Relaxed structures: Im-3m Na(110) on I4/m Nb5Se4(110)

4 cells of Na(110) on 2 of Nb5Se4(110), with [1-1-3] along [001]; the film is strained by +2.1% and −4.6% in the plane and +0.4% along its normal. The learned potential PET-MAD placed the film on the substrate, for up to three pairs of terminations. DFT then relaxed up to 6 Å on each side of the interface, with the rest of the substrate held and the rest of the film rigid, and the same atoms of each slab alone.

The interface (Na16Nb20Se16), relaxed in r2SCAN+rVV10:
52
Lattice="-6.8886 0 0 1.7221 -7.0034 0 0 0 36" pbc="T T F"
Se -5.167 -1.493 6.512
Se -1.722 -1.493 6.512
Nb -5.166 -6.509 6.941
Nb -1.722 -6.509 6.941
Se -3.443 -4.557 7.207
Se 0.001 -4.557 7.207
Nb -3.443 -2.301 8.455
Nb 0.001 -2.301 8.455
Nb -5.166 -0.059 8.925
Nb -1.721 -0.059 8.925
Nb -5.166 -4.76 9.307
Nb -1.722 -4.76 9.307
Se -5.166 -2.411 10.5
Se -1.722 -2.411 10.5
Nb -3.444 -0.481 11.124
Nb 0 -0.481 11.124
Se -3.444 -5.437 11.251
Se 0 -5.437 11.251
Se -3.444 -1.567 13.492
Se 0 -1.567 13.492
Nb -3.444 -6.522 13.62
Nb 0 -6.522 13.62
Se -5.16 -4.6 14.308
Se -1.723 -4.646 14.467
Nb -5.102 -2.217 15.408
Nb -1.799 -2.192 15.407
Nb -6.881 -0.006 15.777
Nb -1.73 -6.958 15.938
Nb 0.172 -4.81 16.464
Nb -3.606 -4.738 16.465
Se -0.017 -2.398 17.405
Se -3.464 -2.213 17.582
Nb -5.438 -0.33 17.988
Nb -1.48 -0.348 17.995
Se -1.714 -5.527 18.391
Se -5.171 -5.173 18.628
Na -3.085 -3.721 20.194
Na 0.308 -2.944 20.288
Na -3.604 -0.343 20.788
Na 1.486 -6.552 21.088
Na -1.662 -1.729 23.54
Na -0.871 -5.146 23.566
Na -4.643 -3.543 23.553
Na -5.423 -0.088 23.877
Na 1.17 -6.123 26.62
Na -2.705 -4.372 26.62
Na 0.309 -2.621 26.62
Na -3.566 -0.871 26.62
Na -3.781 -6.995 29.587
Na -0.767 -5.244 29.587
Na -4.642 -3.493 29.587
Na -1.628 -1.742 29.587

The strained slab of Im-3m Na(110) alone (Na16), relaxed in r2SCAN+rVV10:
16
Lattice="-6.8886 0 0 1.7221 -7.0034 0 0 0 22.4" pbc="T T F"
Na 1.134 -6.096 6.805
Na -2.735 -4.353 6.791
Na 0.277 -2.596 6.815
Na -3.598 -0.849 6.804
Na -3.808 -6.971 9.701
Na -0.799 -5.192 9.7
Na -4.66 -3.47 9.705
Na -1.665 -1.7 9.71
Na 1.143 -6.094 12.643
Na -2.732 -4.343 12.643
Na 0.282 -2.592 12.643
Na -3.593 -0.841 12.643
Na -3.808 -6.965 15.609
Na -0.794 -5.214 15.609
Na -4.669 -3.464 15.609
Na -1.655 -1.713 15.609
